Relaxed structures from a DFT study of Rh-Si divacancy in RhSi (Pnma)

They can include metastable forms and reference structures, such as a clean host or a free molecule. Learned potentials proposed many of the starting structures, and made any amorphous part.

A periodic cell (47 Rh and 47 Si atoms), relaxed in r2SCAN:
94
Lattice="0 -9.2694 6.3786 0 9.2694 6.3786 -11.0889 0 -6.3786" pbc="T T T"
Rh -11.075 0.756 -5.089
Si -10.075 -2.317 -2.84
Si -10.073 0.757 -2.834
Si -10.068 3.862 -2.827
Rh -8.317 -3.871 -1.906
Rh -8.316 -0.763 -1.906
Rh -8.328 2.326 -1.899
Rh -11.087 -3.851 -1.295
Rh -11.087 -0.783 -1.295
Rh -5.54 -0.72 -1.303
Rh -5.555 2.343 -1.297
Si -7.282 -5.41 -0.361
Si -7.275 -2.317 -0.39
Si -7.282 0.776 -0.361
Si -1.759 0.768 -0.352
Si -7.277 3.882 -0.37
Si -9.332 -3.851 0.35
Si -9.332 -0.783 0.35
Si -9.329 -6.944 0.367
Si -3.755 -3.734 0.409
Si -3.755 -0.901 0.409
Si -9.329 2.309 0.367
Si -3.792 2.297 0.357
Si -9.335 5.408 0.367
Rh -5.556 -2.317 1.206
Rh -11.068 -5.404 1.295
Rh -5.516 -5.319 1.306
Rh -5.516 0.684 1.306
Rh -11.068 0.77 1.295
Rh -5.527 3.809 1.307
Rh -11.075 3.879 1.289
Rh -8.298 -8.487 1.891
Rh -8.292 -5.376 1.897
Rh -8.317 -2.317 1.898
Rh -8.292 0.741 1.897
Rh -2.758 0.763 1.899
Rh -8.298 3.852 1.891
Rh -2.758 3.868 1.878
Rh -8.299 6.952 1.901
Si -6.556 -6.901 2.822
Si -1.08 -3.838 2.808
Si -1.08 -0.796 2.808
Si -6.556 2.267 2.821
Si -1.021 2.31 2.82
Si -6.548 5.391 2.822
Si -6.548 8.513 2.822
Si -6.537 -3.776 2.872
Si -6.537 -0.859 2.872
Si -4.508 -8.466 3.541
Si -4.526 -5.306 3.547
Si -10.089 -2.318 3.547
Si -4.526 0.672 3.547
Si -4.508 3.832 3.541
Si -10.073 3.878 3.545
Si -10.068 0.773 3.551
Si -4.532 6.952 3.575
Rh -2.786 -6.952 4.48
Rh -2.778 -3.957 4.51
Rh -8.348 -3.854 4.481
Rh -8.348 -0.781 4.481
Rh -2.778 -0.678 4.51
Rh -8.328 2.308 4.48
Rh -2.786 2.317 4.48
Rh -2.78 5.391 4.485
Rh -2.779 8.513 4.485
Rh -0.009 -6.941 5.087
Rh -5.599 -3.843 5.118
Rh -5.599 -0.793 5.117
Rh -5.555 2.292 5.081
Rh -0.009 2.307 5.087
Rh -5.54 5.355 5.076
Rh -0.016 5.404 5.09
Si -1.734 -5.407 6.014
Si -7.294 -2.317 6.024
Si -1.787 -2.317 5.968
Si -7.277 0.753 6.008
Si -1.734 0.772 6.014
Si -1.759 3.867 6.026
Si -1.756 6.952 6.04
Si -3.806 -3.832 6.731
Si -9.335 -0.773 6.746
Si -3.806 -0.802 6.731
Si -3.792 2.338 6.736
Rh -5.532 -2.317 7.677
Rh -0.003 -2.317 7.662
Rh -5.527 0.826 7.686
Rh -0.022 6.952 7.68
Rh -2.768 -2.317 8.285
Rh -2.758 0.767 8.257
Rh -2.758 3.871 8.278
Si -1.027 -3.859 9.205
Si -1.027 -0.776 9.205
Si -1.021 2.325 9.199
Rh -0.016 -0.769 11.468

A periodic cell (47 Rh and 47 Si atoms), relaxed in r2SCAN:
94
Lattice="0 -9.2694 6.3786 0 9.2694 6.3786 -11.0889 0 -6.3786" pbc="T T T"
Rh -11.054 0.776 -5.094
Si -10.101 -2.317 -2.835
Si -10.089 0.758 -2.834
Si -10.069 3.861 -2.82
Rh -8.335 -3.838 -1.895
Rh -8.361 -0.778 -1.897
Rh -8.332 2.297 -1.89
Rh -5.572 -0.762 -1.333
Rh -5.557 2.298 -1.279
Si -7.289 -5.393 -0.368
Si -7.278 -2.299 -0.35
Si -7.291 3.854 -0.365
Si -1.802 0.688 -0.287
Si -7.273 0.757 -0.347
Si -9.335 -6.95 0.362
Si -9.341 -3.852 0.363
Si -9.355 -0.772 0.355
Si -3.787 2.248 0.371
Si -9.341 2.308 0.364
Si -9.33 5.4 0.366
Si -3.79 -3.792 0.467
Rh -11.075 -5.409 1.299
Rh -5.522 -5.418 1.299
Rh -5.505 -2.436 1.327
Rh -5.527 0.876 1.337
Rh -11.075 3.865 1.288
Rh -5.524 3.87 1.301
Rh -8.296 -8.491 1.902
Rh -8.301 -5.397 1.899
Rh -8.314 -2.298 1.893
Rh -8.313 0.762 1.891
Rh -8.303 3.853 1.903
Rh -2.755 3.897 1.904
Rh -8.322 6.951 1.894
Rh -2.695 0.844 1.969
Si -6.565 -6.955 2.836
Si -6.573 -3.862 2.831
Si -1.088 -3.836 2.774
Si -6.507 -0.783 2.772
Si -1.085 -0.793 2.779
Si -6.573 2.32 2.838
Si -1.036 2.317 2.829
Si -6.565 5.41 2.838
Si -6.574 8.5 2.848
Si -10.062 -2.307 3.55
Si -4.447 -2.324 3.467
Si -4.507 0.736 3.546
Si -10.061 0.78 3.54
Si -4.511 -8.511 3.55
Si -4.516 -5.418 3.559
Si -10.086 3.872 3.551
Si -4.529 3.883 3.566
Si -4.522 6.984 3.556
Rh -2.794 -3.884 4.446
Rh -2.796 -0.824 4.426
Rh -2.787 -7.016 4.498
Rh -8.332 -3.866 4.48
Rh -8.302 -0.769 4.466
Rh -8.332 2.326 4.484
Rh -2.785 2.397 4.513
Rh -2.744 8.499 4.457
Rh -2.79 5.518 4.561
Rh -0.021 -6.96 5.088
Rh -5.558 -3.86 5.081
Rh -0.023 -3.867 5.085
Rh -11.063 -0.754 5.08
Rh -5.544 -0.808 5.083
Rh -0.042 -0.781 5.087
Rh -5.554 2.312 5.083
Rh -0.016 2.314 5.08
Rh -5.55 5.438 5.108
Rh -0.011 5.427 5.093
Si -1.749 -5.434 6.019
Si -7.293 -2.316 6.011
Si -1.764 -2.334 6.003
Si -7.28 0.766 6.006
Si -1.767 0.773 5.984
Si -1.76 3.905 6.044
Si -1.694 7.048 6.01
Si -3.808 -3.868 6.728
Si -9.308 -0.76 6.735
Si -3.791 -0.792 6.732
Si -3.797 2.316 6.734
Rh -5.538 -2.318 7.681
Rh -0.001 -2.328 7.671
Rh -5.529 0.772 7.678
Rh 0.001 0.77 7.662
Rh -0.041 6.966 7.671
Rh -2.763 -2.354 8.269
Rh -2.761 0.77 8.251
Rh -2.751 3.812 8.291
Si -1.028 -3.86 9.226
Si -1.025 -0.774 9.197
Si -1.016 2.305 9.212

A periodic cell (47 Rh and 47 Si atoms), relaxed in r2SCAN:
94
Lattice="0 -9.2694 6.3786 0 9.2694 6.3786 -11.0889 0 -6.3786" pbc="T T T"
Rh -11.051 0.749 -5.064
Si -10.079 -2.312 -2.843
Si -10.067 0.767 -2.825
Si -10.063 3.86 -2.83
Rh -8.351 -3.869 -1.905
Rh -8.345 -0.773 -1.901
Rh -8.337 2.325 -1.897
Rh -5.596 -0.763 -1.292
Rh -5.573 2.312 -1.287
Si -7.296 -5.411 -0.359
Si -7.324 -2.329 -0.364
Si -7.317 0.784 -0.354
Si -7.291 3.869 -0.357
Si -9.356 -6.955 0.343
Si -1.61 -0.672 0.284
Si -3.744 2.251 0.311
Si -9.351 -3.874 0.358
Si -9.34 -0.775 0.377
Si -3.942 -0.781 0.413
Si -9.354 2.327 0.369
Si -9.373 5.425 0.354
Rh -11.074 -5.418 1.283
Rh -5.522 -5.415 1.304
Rh -5.473 -2.357 1.268
Rh -11.071 -2.328 1.294
Rh -11.077 0.76 1.292
Rh -5.539 0.802 1.303
Rh -11.087 3.882 1.273
Rh -5.517 3.862 1.3
Rh -8.286 -8.485 1.891
Rh -8.297 -5.421 1.893
Rh -8.283 -2.337 1.898
Rh -8.302 0.784 1.901
Rh -2.748 3.809 1.876
Rh -8.303 3.879 1.89
Rh -8.292 6.944 1.889
Rh -2.762 0.783 1.951
Si -6.552 -6.962 2.838
Si -6.548 -3.877 2.838
Si -1.071 -3.784 2.757
Si -6.543 -0.786 2.816
Si -6.557 2.338 2.842
Si -1.016 2.304 2.83
Si -6.563 5.405 2.83
Si -6.565 8.498 2.82
Si -1.086 -0.79 2.868
Si -4.453 -2.338 3.491
Si -10.089 3.89 3.522
Si -4.474 -8.518 3.584
Si -4.492 -5.415 3.555
Si -10.069 -2.342 3.567
Si -10.074 0.8 3.565
Si -4.516 0.764 3.578
Si -4.494 3.883 3.559
Si -4.506 6.963 3.575
Rh -2.828 -6.951 4.437
Rh -2.786 -3.862 4.446
Rh -8.312 -3.856 4.479
Rh -8.303 -0.781 4.472
Rh -2.799 -0.815 4.481
Rh -8.313 2.317 4.479
Rh -2.782 2.348 4.508
Rh -2.845 5.426 4.479
Rh -2.809 8.459 4.54
Rh -0.004 -6.861 5.032
Rh -11.07 -0.764 5.023
Rh -0.012 5.333 5.047
Rh -5.543 -3.866 5.088
Rh -0.028 -3.852 5.074
Rh -5.543 -0.806 5.084
Rh -0.024 -0.776 5.098
Rh -5.542 2.333 5.095
Rh -0.022 2.308 5.08
Rh -5.594 5.41 5.089
Si -1.742 -5.487 6.006
Si -7.278 -2.328 6.017
Si -1.755 -2.344 6.03
Si -7.267 0.775 6.004
Si -1.751 0.778 6.025
Si -1.765 3.964 6.028
Si -3.774 -3.882 6.742
Si -9.29 -0.763 6.708
Si -3.806 5.445 6.733
Si -3.788 -0.796 6.757
Si -3.765 2.32 6.758
Rh -5.515 -2.325 7.677
Rh -5.513 0.768 7.678
Rh -0.011 7.088 7.697
Rh -2.751 -2.343 8.296
Rh -2.749 0.743 8.289
Rh -2.756 3.909 8.252
Si -1.036 -3.857 9.226
Si -1.03 -0.783 9.242
Si -1.027 2.309 9.2

A periodic cell (47 Rh and 47 Si atoms), relaxed in r2SCAN:
94
Lattice="0 -9.2694 6.3786 0 9.2694 6.3786 -11.0889 0 -6.3786" pbc="T T T"
Si -10.101 -2.328 -2.824
Si -10.101 0.784 -2.824
Si -10.079 3.866 -2.822
Rh -8.332 -3.85 -1.897
Rh -8.362 -0.772 -1.903
Rh -8.332 2.306 -1.897
Rh -5.572 -0.772 -1.323
Rh -5.549 2.309 -1.275
Si -7.289 -5.405 -0.367
Si -7.268 -2.303 -0.362
Si -1.749 0.666 -0.37
Si -7.268 0.759 -0.361
Si -7.289 3.861 -0.367
Si -9.345 -6.949 0.372
Si -9.334 -3.856 0.363
Si -3.795 -3.795 0.443
Si -9.34 -0.772 0.351
Si -9.334 2.313 0.362
Si -3.796 2.252 0.443
Si -9.344 5.404 0.372
Rh -2.834 -0.774 1.217
Rh -11.084 -5.407 1.292
Rh -5.526 -5.399 1.303
Rh -5.442 -2.354 1.313
Rh -11.079 -2.315 1.287
Rh -11.079 0.773 1.287
Rh -5.442 0.811 1.313
Rh -0.074 0.758 1.298
Rh -11.084 3.864 1.292
Rh -5.527 3.856 1.303
Rh -8.332 -8.496 1.9
Rh -8.306 -5.397 1.897
Rh -8.283 -2.301 1.885
Rh -8.283 0.758 1.885
Rh -8.306 3.853 1.897
Rh -2.761 3.898 1.914
Rh -8.331 6.951 1.9
Si -6.564 -6.945 2.832
Si -1.062 -3.877 2.804
Si -6.551 -3.841 2.818
Si -6.507 -0.772 2.801
Si -1.031 -0.773 2.829
Si -6.551 2.297 2.819
Si -1.062 2.332 2.803
Si -6.563 5.401 2.832
Si -6.575 8.497 2.845
Si -10.049 -2.319 3.535
Si -4.45 -2.308 3.484
Si -10.049 0.775 3.536
Si -4.449 0.764 3.484
Si -4.537 -8.507 3.553
Si -4.518 -5.405 3.565
Si -10.078 3.859 3.557
Si -4.518 3.861 3.565
Si -4.537 6.963 3.553
Rh -2.809 -0.772 4.379
Rh -8.323 -3.858 4.474
Rh -2.787 -3.877 4.463
Rh -8.296 -0.772 4.462
Rh -8.323 2.315 4.474
Rh -2.787 2.332 4.463
Rh -2.781 5.486 4.55
Rh -2.773 8.497 4.452
Rh -2.781 -7.031 4.55
Rh -0.015 -6.978 5.097
Rh -0.021 -3.878 5.092
Rh -5.552 -3.849 5.085
Rh -11.048 -0.772 5.065
Rh -5.538 -0.772 5.075
Rh -0.047 -0.772 5.091
Rh -5.552 2.304 5.085
Rh -0.021 2.333 5.092
Rh -5.548 5.416 5.104
Rh -0.015 5.434 5.096
Si -1.757 -5.439 6.038
Si -7.293 -2.31 6.009
Si -1.76 -2.325 6
Si -7.293 0.766 6.009
Si -1.76 0.781 6
Si -1.757 3.894 6.038
Si -1.748 7.058 6.008
Si -3.8 -3.854 6.743
Si -9.315 -0.772 6.739
Si -3.808 -0.772 6.731
Si -3.8 2.31 6.743
Rh -5.545 -2.315 7.675
Rh -5.545 0.772 7.675
Rh -0.073 6.965 7.677
Rh -2.766 -2.312 8.262
Rh -2.766 0.768 8.262
Rh -2.761 3.827 8.293
Si -1.022 -3.849 9.217
Si -1.022 -0.772 9.199
Si -1.022 2.305 9.218

A periodic cell (47 Rh and 47 Si atoms), relaxed in r2SCAN:
94
Lattice="0 -9.2694 6.3786 0 9.2694 6.3786 -11.0889 0 -6.3786" pbc="T T T"
Rh -11.071 0.767 -5.103
Si -10.074 -2.31 -2.856
Si -10.066 0.768 -2.853
Si -10.062 3.867 -2.842
Rh -8.319 -3.844 -1.922
Rh -8.318 -0.768 -1.931
Rh -8.32 2.324 -1.922
Rh -11.086 -3.845 -1.308
Rh -5.548 2.335 -1.311
Rh -5.55 -0.783 -1.235
Si -7.281 -5.379 -0.369
Si -7.255 -2.3 -0.353
Si -7.282 0.765 -0.38
Si -7.265 3.895 -0.406
Si -1.785 0.737 -0.325
Si -9.319 -6.937 0.348
Si -9.335 -3.829 0.342
Si -9.337 -0.767 0.332
Si -9.328 5.41 0.342
Si -3.842 -3.747 0.435
Si -9.325 2.311 0.351
Si -3.788 2.308 0.357
Si -3.965 -0.996 0.645
Rh -11.066 -5.393 1.281
Rh -5.503 -5.354 1.298
Rh -11.076 0.768 1.283
Rh -5.529 0.792 1.289
Rh -11.073 3.873 1.28
Rh -5.519 3.883 1.283
Rh -8.292 -8.489 1.859
Rh -8.283 -5.359 1.875
Rh -8.288 -2.286 1.874
Rh -8.284 0.762 1.859
Rh -2.763 0.785 1.912
Rh -8.295 3.864 1.868
Rh -2.752 3.888 1.878
Rh -8.301 6.958 1.87
Rh -4.467 -2.725 2.527
Si -6.363 -1.028 2.704
Si -6.553 -6.922 2.807
Si -1.066 -3.832 2.797
Si -6.573 -3.716 2.762
Si -1.069 -0.783 2.787
Si -6.56 2.309 2.81
Si -1.017 2.32 2.812
Si -6.566 5.421 2.813
Si -6.558 8.503 2.813
Si -4.508 -8.501 3.547
Si -10.082 -2.301 3.534
Si -4.537 0.711 3.531
Si -10.038 0.775 3.531
Si -10.07 3.878 3.538
Si -4.505 3.861 3.535
Si -4.519 -5.346 3.553
Si -4.54 6.967 3.562
Rh -8.334 -3.848 4.446
Rh -8.305 -0.795 4.429
Rh -2.785 -6.995 4.485
Rh -2.77 -3.907 4.5
Rh -2.781 -0.712 4.463
Rh -8.316 2.33 4.461
Rh -2.783 2.354 4.483
Rh -2.788 5.439 4.525
Rh -2.783 8.478 4.519
Rh -5.55 -0.825 5.039
Rh -0.004 -6.954 5.074
Rh -5.553 -3.822 5.06
Rh -0.002 -0.771 5.066
Rh -5.549 2.308 5.069
Rh -0.006 2.317 5.074
Rh -5.556 5.408 5.105
Rh -0.011 5.413 5.077
Si -1.733 -5.414 5.99
Si -7.284 -2.313 5.988
Si -1.772 -2.302 5.968
Si -7.259 0.737 5.956
Si -1.74 0.772 5.984
Si -1.761 3.887 6.036
Si -1.721 6.984 6.027
Si -3.796 -3.825 6.723
Si -9.311 -0.761 6.703
Si -3.802 -0.804 6.707
Si -3.785 2.333 6.73
Rh -5.531 -2.314 7.66
Rh -0.009 -2.301 7.655
Rh -5.522 0.789 7.662
Rh -0.024 6.96 7.665
Rh -2.763 0.764 8.247
Rh -2.771 -2.312 8.279
Rh -2.754 3.857 8.299
Si -1.028 -3.848 9.204
Si -1.04 -0.765 9.212
Si -1.018 2.315 9.197
Rh -0.001 -0.753 11.454

A periodic cell (47 Rh and 47 Si atoms), relaxed in r2SCAN:
94
Lattice="0 -9.2694 6.3786 0 9.2694 6.3786 -11.0889 0 -6.3786" pbc="T T T"
Rh -11.069 0.742 -5.093
Si -10.083 -2.313 -2.844
Si -10.079 0.764 -2.831
Si -10.044 3.86 -2.826
Rh -8.341 -3.854 -1.898
Rh -8.341 -0.773 -1.898
Rh -8.319 2.318 -1.898
Rh -5.579 -0.772 -1.283
Rh -5.544 2.314 -1.289
Si -7.291 -5.402 -0.359
Si -7.303 -2.313 -0.354
Si -7.291 0.775 -0.359
Si -7.28 3.873 -0.366
Si -1.752 0.67 -0.346
Si -9.344 5.422 0.339
Si -9.333 -6.957 0.37
Si -9.335 -3.858 0.368
Si -9.334 -0.769 0.368
Si -3.779 -0.819 0.365
Si -9.332 2.331 0.369
Si -3.775 2.313 0.368
Rh -11.065 -5.405 1.306
Rh -5.511 -5.394 1.299
Rh -11.06 -2.313 1.294
Rh -5.433 -2.313 1.271
Rh -11.064 0.779 1.306
Rh -5.511 0.767 1.299
Rh -11.069 3.9 1.285
Rh -5.517 3.871 1.302
Rh -11.069 6.956 1.365
Rh -8.296 -8.513 1.893
Rh -8.285 -5.405 1.896
Rh -8.271 -2.313 1.903
Rh -8.285 0.779 1.896
Rh -2.747 0.76 1.896
Rh -8.296 3.886 1.893
Rh -2.744 3.865 1.894
Rh -8.276 6.956 1.893
Si -6.548 -6.953 2.828
Si -6.534 -3.848 2.828
Si -1.08 -3.808 2.801
Si -6.534 -0.779 2.828
Si -1.08 -0.819 2.801
Si -6.548 2.326 2.828
Si -1.01 2.31 2.826
Si -6.559 5.413 2.832
Si -6.559 8.499 2.832
Si -4.448 -2.313 3.508
Si -10.078 3.879 3.547
Si -4.489 -8.52 3.573
Si -4.508 -5.398 3.555
Si -10.077 -2.313 3.589
Si -10.044 0.783 3.553
Si -4.508 0.771 3.555
Si -4.488 3.894 3.573
Si -4.521 6.956 3.56
Rh -2.772 -6.974 4.498
Rh -2.787 -3.86 4.457
Rh -8.303 -3.848 4.477
Rh -8.303 -0.779 4.477
Rh -2.787 -0.766 4.457
Rh -8.319 2.325 4.48
Rh -2.772 2.347 4.498
Rh -2.823 5.455 4.499
Rh -2.824 8.457 4.499
Rh 0 5.331 5.043
Rh -0.009 -6.944 5.087
Rh -0.02 -3.86 5.093
Rh -5.538 -3.847 5.09
Rh -5.538 -0.779 5.09
Rh -0.02 -0.766 5.093
Rh -5.544 2.329 5.09
Rh -0.009 2.317 5.087
Rh -5.579 5.414 5.096
Si -1.731 -5.417 6.023
Si -7.276 -2.314 6.019
Si -1.749 -2.313 6.018
Si -7.28 0.77 6.012
Si -1.73 0.79 6.024
Si -1.752 3.973 6.032
Si -3.78 -3.851 6.748
Si -9.344 -0.779 6.718
Si -3.78 -0.775 6.748
Si -3.775 2.33 6.746
Si -3.779 5.462 6.744
Rh -5.508 -2.313 7.671
Rh -5.517 0.772 7.681
Rh -2.744 -2.313 8.293
Rh -2.744 0.778 8.273
Rh -2.747 3.883 8.274
Si -1.024 -3.834 9.231
Si -1.024 -0.792 9.232
Si -1.01 2.333 9.205
Rh 0 -0.688 11.422

A periodic cell (47 Rh and 47 Si atoms), relaxed in r2SCAN:
94
Lattice="0 -9.2694 6.3786 0 9.2694 6.3786 -11.0889 0 -6.3786" pbc="T T T"
Rh -11.069 0.724 -5.093
Si -10.084 -2.332 -2.844
Si -10.079 0.745 -2.831
Si -10.044 3.841 -2.825
Rh -8.341 -3.873 -1.898
Rh -8.341 -0.792 -1.898
Rh -8.319 2.299 -1.898
Rh -5.579 -0.79 -1.283
Rh -5.544 2.295 -1.289
Si -7.291 -5.421 -0.359
Si -7.303 -2.332 -0.354
Si -7.291 0.756 -0.359
Si -7.28 3.854 -0.366
Si -1.752 0.651 -0.347
Si -9.344 5.403 0.339
Si -9.333 -6.977 0.37
Si -9.335 -3.877 0.367
Si -9.335 -0.788 0.368
Si -3.779 -0.838 0.365
Si -9.332 2.312 0.369
Si -3.775 2.294 0.368
Rh -11.064 -5.424 1.306
Rh -5.511 -5.413 1.299
Rh -11.06 -2.332 1.295
Rh -5.434 -2.332 1.271
Rh -5.511 0.748 1.299
Rh -11.064 0.76 1.306
Rh -11.069 3.881 1.285
Rh -5.517 3.852 1.302
Rh -11.069 6.937 1.365
Rh -8.296 -8.532 1.893
Rh -8.285 -5.425 1.896
Rh -8.271 -2.332 1.903
Rh -2.747 0.741 1.895
Rh -8.285 0.76 1.896
Rh -2.744 3.846 1.894
Rh -8.296 3.867 1.893
Rh -8.277 6.937 1.893
Si -6.548 -6.972 2.828
Si -6.534 -3.867 2.828
Si -1.079 -3.828 2.801
Si -6.534 -0.798 2.829
Si -1.08 -0.838 2.801
Si -6.548 2.307 2.828
Si -1.01 2.291 2.826
Si -6.559 5.394 2.832
Si -6.559 8.48 2.832
Si -4.448 -2.332 3.508
Si -10.078 3.86 3.547
Si -4.488 -8.539 3.573
Si -4.508 -5.417 3.555
Si -10.077 -2.332 3.589
Si -10.044 0.763 3.553
Si -4.508 0.752 3.555
Si -4.488 3.875 3.573
Si -4.521 6.937 3.56
Rh -2.772 -6.993 4.499
Rh -8.303 -3.867 4.477
Rh -2.787 -3.879 4.457
Rh -8.303 -0.798 4.477
Rh -2.787 -0.785 4.457
Rh -8.319 2.306 4.48
Rh -2.772 2.329 4.498
Rh -2.823 5.436 4.499
Rh -2.823 8.438 4.499
Rh 0 5.312 5.043
Rh -0.009 -6.963 5.087
Rh -5.538 -3.866 5.09
Rh -0.02 -3.879 5.093
Rh -5.538 -0.799 5.09
Rh -0.02 -0.786 5.093
Rh -5.544 2.31 5.09
Rh -0.009 2.299 5.087
Rh -5.579 5.395 5.096
Si -1.731 -5.436 6.023
Si -7.276 -2.332 6.019
Si -1.749 -2.332 6.018
Si -7.28 0.751 6.012
Si -1.73 0.772 6.023
Si -1.752 3.954 6.032
Si -3.78 -3.87 6.748
Si -9.344 -0.798 6.718
Si -3.78 -0.794 6.748
Si -3.775 2.311 6.746
Si -3.779 5.443 6.744
Rh -5.509 -2.332 7.671
Rh -5.517 0.753 7.681
Rh -2.744 -2.332 8.293
Rh -2.744 0.759 8.273
Rh -2.747 3.864 8.274
Si -1.024 -3.853 9.232
Si -1.024 -0.812 9.232
Si -1.01 2.313 9.205
Rh 0 -0.707 11.422

A periodic cell (47 Rh and 47 Si atoms), relaxed in r2SCAN:
94
Lattice="0 -9.2694 6.3786 0 9.2694 6.3786 -11.0889 0 -6.3786" pbc="T T T"
Rh -11.079 0.786 -5.086
Si -10.093 -2.339 -2.84
Si -10.087 0.766 -2.831
Si -10.064 3.865 -2.824
Rh -8.327 -3.856 -1.914
Rh -8.369 -0.772 -1.906
Rh -8.33 2.298 -1.891
Rh -5.575 -0.747 -1.347
Rh -5.558 2.285 -1.281
Si -7.305 -5.386 -0.359
Si -7.285 -2.304 -0.391
Si -7.28 3.858 -0.371
Si -1.814 0.678 -0.301
Si -7.261 0.754 -0.346
Si -9.338 -3.858 0.347
Si -9.356 -0.785 0.344
Si -9.333 -6.947 0.36
Si -9.331 2.294 0.362
Si -3.793 2.261 0.371
Si -9.334 5.39 0.367
Rh -11.068 -5.399 1.289
Rh -5.526 -5.382 1.312
Rh -5.525 -2.453 1.254
Rh -11.078 0.77 1.265
Rh -5.524 3.815 1.307
Rh -11.076 3.852 1.283
Rh -5.488 0.761 1.371
Rh -8.306 -8.482 1.893
Rh -8.295 -5.385 1.9
Rh -8.307 -2.318 1.878
Rh -8.286 0.727 1.885
Rh -8.301 3.835 1.893
Rh -2.749 3.899 1.895
Rh -8.327 6.948 1.891
Rh -2.737 0.826 1.952
Si -3.91 -1.191 2.245
Si -6.564 -6.939 2.834
Si -1.087 -3.865 2.789
Si -6.522 -0.868 2.846
Si -1.024 -0.799 2.792
Si -6.571 2.288 2.829
Si -1.009 2.342 2.837
Si -6.56 5.4 2.808
Si -6.58 8.507 2.835
Si -6.542 -3.819 2.886
Si -4.502 -8.502 3.53
Si -10.07 -2.309 3.536
Si -10.053 0.782 3.521
Si -10.08 3.856 3.545
Si -4.518 3.89 3.539
Si -4.53 6.983 3.541
Si -4.536 -5.353 3.565
Si -4.545 0.802 3.675
Rh -2.815 -0.846 4.386
Rh -2.747 8.51 4.421
Rh -2.792 -7.023 4.496
Rh -2.783 -3.985 4.5
Rh -8.354 -3.867 4.479
Rh -8.325 -0.779 4.468
Rh -8.329 2.313 4.48
Rh -2.79 2.407 4.496
Rh -2.794 5.53 4.568
Rh -0.021 -6.971 5.084
Rh -5.615 -3.879 5.131
Rh -0.004 -3.877 5.076
Rh -5.586 -0.839 5.112
Rh -0.053 -0.796 5.077
Rh -11.066 -0.738 5.072
Rh -0.017 2.315 5.079
Rh -5.566 2.381 5.107
Rh -5.554 5.416 5.082
Rh -0.017 5.426 5.088
Si -1.74 -5.441 6.012
Si -1.781 -2.361 5.967
Si -7.303 -2.322 6.017
Si -7.263 0.746 5.995
Si -1.77 0.762 5.953
Si -1.752 3.908 6.041
Si -1.664 7.057 5.962
Si -3.824 -3.853 6.72
Si -9.321 -0.76 6.741
Si -3.799 -0.817 6.703
Si -3.796 2.328 6.732
Si -3.806 5.425 6.805
Rh -5.544 -2.308 7.675
Rh -0.001 -2.331 7.654
Rh -5.531 0.798 7.678
Rh -0.053 6.942 7.669
Rh -2.761 0.767 8.221
Rh -2.763 -2.353 8.259
Rh -2.759 3.821 8.296
Si -1.03 -3.855 9.219
Si -1.023 -0.773 9.173
Si -1.022 2.296 9.204

A periodic cell (47 Rh and 47 Si atoms), relaxed in r2SCAN:
94
Lattice="0 -9.2694 6.3786 0 9.2694 6.3786 -11.0889 0 -6.3786" pbc="T T T"
Rh -11.029 0.756 -5.128
Si -10.133 -2.224 -2.896
Si -10.11 0.67 -2.884
Si -10.07 3.812 -2.83
Rh -8.347 -3.83 -1.906
Rh -8.318 -0.778 -1.891
Rh -8.337 2.288 -1.9
Rh -5.536 -0.776 -1.27
Rh -5.559 2.322 -1.288
Rh -11.073 -0.777 -1.225
Si -7.292 -5.393 -0.37
Si -7.292 -2.315 -0.355
Si -1.738 0.738 -0.355
Si -7.293 0.763 -0.355
Si -7.302 3.853 -0.367
Si -9.346 -3.867 0.349
Si -9.354 -6.966 0.364
Si -3.734 -0.865 0.441
Si -9.341 -0.778 0.388
Si -9.339 2.321 0.36
Si -3.804 2.326 0.361
Si -9.356 5.431 0.371
Rh -11.065 6.949 1.228
Rh -11.075 -5.427 1.297
Rh -5.525 -5.387 1.301
Rh -11.073 -2.369 1.314
Rh -5.481 -2.314 1.291
Rh -5.54 0.746 1.306
Rh -11.074 0.82 1.319
Rh -11.086 3.897 1.288
Rh -5.537 3.862 1.299
Rh -2.772 0.85 1.823
Rh -8.28 -8.493 1.9
Rh -8.303 -5.412 1.892
Rh -8.3 -2.336 1.907
Rh -8.314 0.776 1.903
Rh -8.311 3.88 1.895
Rh -2.758 3.882 1.89
Rh -8.293 6.969 1.905
Si -6.556 -6.946 2.826
Si -6.563 -3.855 2.834
Si -1.097 -3.765 2.754
Si -6.576 -0.781 2.828
Si -1.021 2.217 2.808
Si -6.567 2.308 2.823
Si -6.561 5.411 2.839
Si -6.544 8.502 2.845
Si -4.478 -2.314 3.514
Si -4.507 0.75 3.53
Si -10.087 3.923 3.539
Si -4.508 -8.5 3.562
Si -4.517 -5.388 3.553
Si -10.08 -2.337 3.572
Si -10.08 0.791 3.576
Si -4.521 3.854 3.561
Si -4.512 6.951 3.564
Rh -2.798 -3.824 4.423
Rh -2.785 -6.944 4.488
Rh -8.332 -3.872 4.488
Rh -8.34 -0.773 4.476
Rh -2.812 -0.779 4.505
Rh -8.333 2.338 4.484
Rh -2.788 2.27 4.458
Rh -2.778 5.385 4.487
Rh -2.768 8.495 4.474
Rh -0.017 -6.876 5.07
Rh -5.559 -3.844 5.092
Rh -0.033 -3.778 5.063
Rh -5.579 -0.786 5.083
Rh -0.018 2.231 5.072
Rh -5.556 2.3 5.088
Rh -0.016 5.336 5.073
Rh -5.551 5.407 5.103
Si -1.751 -5.381 6.011
Si -7.303 -2.317 6.02
Si -1.748 -2.301 6.013
Si -7.295 0.777 6.009
Si -1.731 0.751 6.023
Si -1.761 3.833 6.013
Si -1.746 6.954 6.031
Si -3.797 -3.852 6.741
Si -9.328 -0.759 6.741
Si -3.803 -0.778 6.719
Si -3.792 2.312 6.739
Si -3.754 5.51 6.799
Rh -5.527 -2.315 7.678
Rh -5.523 0.773 7.674
Rh -2.752 -2.312 8.263
Rh -2.752 0.756 8.259
Rh -2.764 3.856 8.261
Si -1.03 -3.889 9.216
Si -1.002 -0.776 9.201
Si -1.03 2.344 9.21
Rh -0.007 -0.777 11.473
